Relaxed structures: Pnnm CuSe2(010) on P42/mnm TaO2(101)

3 cells of CuSe2(010) on 2 of TaO2(101), with [100] along [010]; the film is strained by +1.9% and −1.2% in the plane and −0.1% along its normal. The learned potential PET-MAD placed the film on the substrate, for up to three pairs of terminations. DFT then relaxed up to 6 Å on each side of the interface, with the rest of the substrate held and the rest of the film rigid, and the same atoms of each slab alone.

The interface (12 Cu, 40 O, 24 Se and 20 Ta atoms), relaxed in r2SCAN+rVV10:
96
Lattice="4.948 0 0 0 11.4236 0 0 0 38.4" pbc="T T F"
O 1.124 1.908 7.138
O 1.358 4.767 7.132
O 1.124 7.62 7.138
O 1.358 10.479 7.132
Ta 0.173 0.265 7.902
Ta 2.302 3.123 7.907
Ta 0.173 5.977 7.902
Ta 2.302 8.835 7.907
O 3.563 1.541 8.336
O 3.863 4.396 8.325
O 3.563 7.253 8.336
O 3.863 10.107 8.325
O 1.098 0.512 9.664
O 1.374 3.368 9.67
O 1.098 6.224 9.664
O 1.374 9.08 9.67
Ta 2.567 1.776 10.164
Ta 4.853 4.629 10.16
Ta 2.567 7.488 10.164
Ta 4.853 10.341 10.16
O 3.448 0.023 11.002
O 3.973 2.878 11.004
O 3.448 5.735 11.002
O 3.973 8.589 11.004
O 1.528 1.676 12.026
O 0.947 4.53 12.025
O 1.528 7.387 12.026
O 0.947 10.242 12.025
Ta 0 2.851 12.78
Ta 2.474 5.707 12.78
Ta 0 8.563 12.78
Ta 2.474 11.419 12.78
O 3.949 1.168 13.336
O 3.487 4.068 13.309
O 3.943 6.891 13.388
O 3.49 9.748 13.374
O 1.39 0.235 14.522
O 1.119 3.081 14.456
O 1.424 5.927 14.502
O 1.113 8.801 14.502
Ta 4.857 1.578 15.169
Ta 2.554 4.351 15.199
Ta 4.927 7.243 15.221
Ta 2.53 10.109 15.215
O 3.36 2.588 15.928
O 4.041 5.448 15.873
O 3.482 8.346 15.912
O 4.022 11.203 15.898
O 1.429 4.254 16.832
O 0.992 1.526 16.873
O 1.098 7.126 16.928
O 1.475 10.049 16.956
Ta 4.933 5.28 17.85
Ta 4.939 11.109 17.831
Ta 2.343 2.483 17.931
Ta 2.519 8.185 17.907
O 3.589 1.126 18.11
O 3.756 3.884 18.09
O 3.713 6.729 18.261
O 3.854 9.685 18.253
Se 1.267 0.658 19.754
Se 1.386 4.412 19.751
Se 1.448 8.307 19.976
Cu 4.896 0.714 21.723
Cu 4.941 4.449 21.68
Cu 4.928 8.287 21.811
Se 3.547 2.592 22.011
Se 3.618 6.358 22.064
Se 3.603 10.209 22.082
Se 1.394 0.692 23.685
Se 1.397 4.49 23.681
Se 1.455 8.299 23.742
Cu 2.961 2.595 24.393
Cu 2.997 6.382 24.422
Cu 2.995 10.215 24.434
Se 4.532 0.703 25.156
Se 4.533 4.48 25.151
Se 4.579 8.299 25.191
Se 2.109 2.59 26.773
Se 2.109 6.398 26.773
Se 2.109 10.206 26.773
Cu 0.591 0.69 27.501
Cu 0.591 4.498 27.501
Cu 0.591 8.306 27.501
Se 4.013 2.594 28.132
Se 4.013 6.402 28.132
Se 4.013 10.21 28.132
Se 1.453 0.688 30.041
Se 1.453 4.496 30.041
Se 1.453 8.304 30.041
Cu 3.09 2.593 30.41
Cu 3.09 6.401 30.41
Cu 3.09 10.209 30.41
Se 4.423 0.69 31.312
Se 4.423 4.498 31.312
Se 4.423 8.306 31.312

The strained slab of Pnnm CuSe2(010) alone (12 Cu and 24 Se atoms), relaxed in r2SCAN+rVV10:
36
Lattice="4.948 0 0 0 11.4236 0 0 0 24" pbc="T T F"
Se 1.877 2.61 6.579
Se 1.877 6.417 6.578
Se 1.877 10.225 6.577
Cu 0.53 0.706 7.471
Cu 0.53 4.514 7.472
Cu 0.531 8.322 7.471
Se 3.883 2.61 7.824
Se 3.884 6.418 7.824
Se 3.884 10.225 7.821
Se 1.473 0.704 9.76
Se 1.473 4.513 9.761
Se 1.472 8.321 9.76
Cu 2.994 2.609 10.444
Cu 2.993 6.417 10.446
Cu 2.992 10.225 10.448
Se 4.515 0.705 11.117
Se 4.515 4.513 11.117
Se 4.514 8.322 11.117
Se 2.038 2.607 12.854
Se 2.038 6.414 12.854
Se 2.038 10.222 12.854
Cu 0.519 0.707 13.582
Cu 0.519 4.514 13.582
Cu 0.519 8.322 13.582
Se 3.942 2.61 14.213
Se 3.942 6.418 14.213
Se 3.942 10.226 14.213
Se 1.382 0.705 16.122
Se 1.382 4.512 16.122
Se 1.382 8.32 16.122
Cu 3.019 2.609 16.491
Cu 3.019 6.417 16.491
Cu 3.019 10.225 16.491
Se 4.352 0.706 17.394
Se 4.352 4.514 17.394
Se 4.352 8.322 17.394
